Relaxed surfaces of InVF6 (R-3)

Miller indices refer to the conventional cell with roughly a = 5.2 Å, c = 14.0 Å. A slab's termination, or an adsorbate's site, needn't be the most stable one. Unless it was free, the lattice is the bulk crystal's, which may come from another functional.

A (01-12) slab (18 F, 3 In and 3 V atoms, net moment 6 μB), relaxed in r2SCAN:
24
Lattice="5.1791 0 0 0 5.5351 0 0 0 25.7321" pbc="T T F"
F 0.641 0.15 7.335
F 4.111 1.958 8.467
F 3.53 4.801 8.625
V 5.144 0.291 8.966
In 2.607 3.07 9.233
F 1.508 1.367 9.535
F 0.888 4.116 9.491
F 4.552 0.528 10.886
F 3.384 3.264 11.115
F 1.066 2.403 12.319
F 1.672 5.077 12.347
In 0 0.689 12.866
V 2.59 3.457 12.866
F 3.507 1.836 13.385
F 4.113 4.511 13.413
F 1.795 3.649 14.617
F 0.628 0.85 14.846
F 3.672 0.011 16.197
F 4.291 2.797 16.241
In 2.572 3.843 16.499
V 0.035 1.087 16.766
F 1.649 2.112 17.107
F 1.068 4.955 17.265
F 4.538 1.228 18.397

A (11-23) slab (60 F, 10 In and 10 V atoms, net moment 20 μB), relaxed in r2SCAN:
80
Lattice="8.9705 0 0 -2.9902 10.6587 0 0 0 25.9452" pbc="T T F"
F 8.293 0.093 6.301
F -2.187 8.438 7.238
F 2.436 0.218 7.603
F 8.143 2.554 7.579
F 7.435 5.409 7.862
In -2.698 10.44 7.927
F 0.817 6.609 8.031
In -1.148 7.309 8.563
V 7.636 3.681 8.831
F 5.81 3.973 9.227
F 4.684 9.793 9.197
F 1.064 1.079 9.418
F -1.228 9.301 9.405
F 1.517 9.948 9.426
V 2.866 0.312 9.464
F 2.912 4.667 9.457
F 3.852 1.993 9.627
F 0.17 4.437 9.651
V 1.515 5.956 9.713
F 2.854 7.36 9.701
F 6.173 7.09 9.836
F 7.567 2.111 10.069
F 0.07 7.136 10.265
In 3.165 9.226 10.522
In 4.337 3.714 10.68
F 2.722 0.276 11.387
F 6.085 0.379 11.481
F 4.672 5.603 11.502
F 1.506 5.525 11.582
F 7.367 5.633 11.726
F 4.613 8.365 11.746
V 5.987 7.016 11.76
F 8.765 0.399 11.941
V 7.369 1.762 11.94
F 5.897 3.052 11.9
F -1.739 8.471 12.059
F 1.859 8.598 12.074
F 3.041 3.228 12.201
F -0.235 3.11 12.261
In -0.027 5.026 12.946
In -1.522 10.355 12.946
F 0.181 6.942 13.63
F 5.876 6.824 13.69
F 7.058 1.453 13.818
F 1.685 1.581 13.833
F 3.019 7 13.992
V 1.547 8.29 13.952
F 0.151 9.653 13.951
F 4.303 1.687 14.146
V 2.93 3.036 14.131
F 1.549 4.419 14.166
F 7.411 4.527 14.31
F 4.244 4.449 14.39
F 2.831 9.673 14.411
F 6.195 9.776 14.505
In 4.579 6.338 15.212
In 5.751 0.826 15.37
F -0.124 2.916 15.627
F 1.35 7.941 15.822
F 2.744 2.962 16.056
F 6.063 2.692 16.19
V 7.401 4.095 16.179
F -0.225 5.615 16.24
F 5.064 8.059 16.265
F 6.005 5.385 16.435
V 6.05 9.74 16.428
F 7.399 0.104 16.466
F 1.173 0.751 16.486
F -1.118 8.973 16.474
F 4.232 0.258 16.694
F 3.106 6.079 16.664
V 1.28 6.371 17.06
In 1.094 2.743 17.329
F -0.871 3.442 17.861
F 1.481 4.643 18.03
In -0.346 10.271 17.965
F 0.773 7.498 18.313
F -2.49 9.834 18.288
F 2.133 1.614 18.653
F 0.624 9.959 19.59

A (2-1-16) slab (42 F, 7 In and 7 V atoms, net moment 14 μB), relaxed in r2SCAN:
56
Lattice="7.5803 0 0 -3.5386 8.2431 0 0 0 25.8463" pbc="T T F"
F 4.553 1.737 6.485
F 2.249 0.283 7.419
F 2.928 8.021 7.449
F 4.763 6.135 7.635
In 4.4 0.281 7.723
F 1.555 4.03 8.157
F 0.505 6.585 8.182
V -2.923 8.048 8.193
F 0.229 1.438 9.166
F -0.967 4.476 9.235
V 0.935 5.111 9.424
In 4.718 5.167 9.501
F 2.781 5.876 9.65
F 4.816 0.695 9.684
F -2.289 7.273 9.732
F 4.046 3.23 9.808
F 1.162 3.781 10.82
F 2.473 1.257 10.905
F 0.289 6.293 10.913
In 0.493 1.855 11.209
V 4.282 1.861 11.173
F 6.099 2.495 11.378
F 4.83 5.457 11.571
F 3.86 8.2 11.675
F 4.593 0.44 12.43
F 3.691 3 12.616
F 2.489 6.084 12.832
In 0.503 6.724 12.923
V 4.293 6.724 12.923
F -1.482 7.364 13.015
F 0.854 2.205 13.23
F -0.049 4.765 13.417
F 4.727 5.248 14.172
F 3.757 7.991 14.276
F 6.027 2.71 14.468
In 4.052 3.351 14.637
V 0.263 3.344 14.673
F 2.072 3.948 14.941
F 0.717 7.155 14.933
F 3.383 1.424 15.026
F 0.499 1.975 16.039
F 3.295 6.175 16.114
F -0.272 4.51 16.162
F -1.774 7.572 16.197
In 7.407 0.038 16.345
V 3.61 0.094 16.423
F 5.512 0.729 16.612
F 4.315 3.767 16.68
F 2.99 1.175 17.69
V 3.929 5.4 17.653
F 0.501 6.863 17.665
In 0.145 4.924 18.123
F 3.824 7.313 18.211
F 2.296 4.922 18.428
F -1.922 5.427 18.398
F -0.008 3.468 19.361

A (11-20) slab (24 F, 4 In and 4 V atoms, net moment 8 μB), relaxed in r2SCAN:
32
Lattice="5.5351 0 0 0.689 7.5489 0 0 0 24.3665" pbc="T T F"
F 1.778 4.524 6.997
F 4.049 6.68 6.994
F 2.988 1.907 7.736
V 2.794 0.083 8.365
In 3.02 3.937 8.351
F 1.056 0.425 9.108
F 4.817 3.396 9.22
F 3.259 5.813 9.222
F 3.893 0.496 9.86
F 1.909 3.279 10.002
F 0.515 5.58 10.247
V 5.802 3.775 10.867
In 0.768 7.523 10.903
F 5.668 1.958 11.513
F 4.15 4.232 11.759
F 2.527 7.093 11.887
F 1.274 4.23 12.479
F 5.186 7.091 12.608
F 2.979 1.816 12.854
In 3.033 3.8 13.464
V 3.535 7.548 13.5
F 3.286 5.743 14.12
F 1.203 0.495 14.364
F 4.754 3.278 14.506
F 3.831 0.379 15.146
F 0.543 5.51 15.144
F 2.056 3.35 15.258
V 5.853 3.691 16.002
In 0.781 7.386 16.016
F 5.659 1.867 16.631
F 5.287 4.643 17.372
F 2.023 6.8 17.37
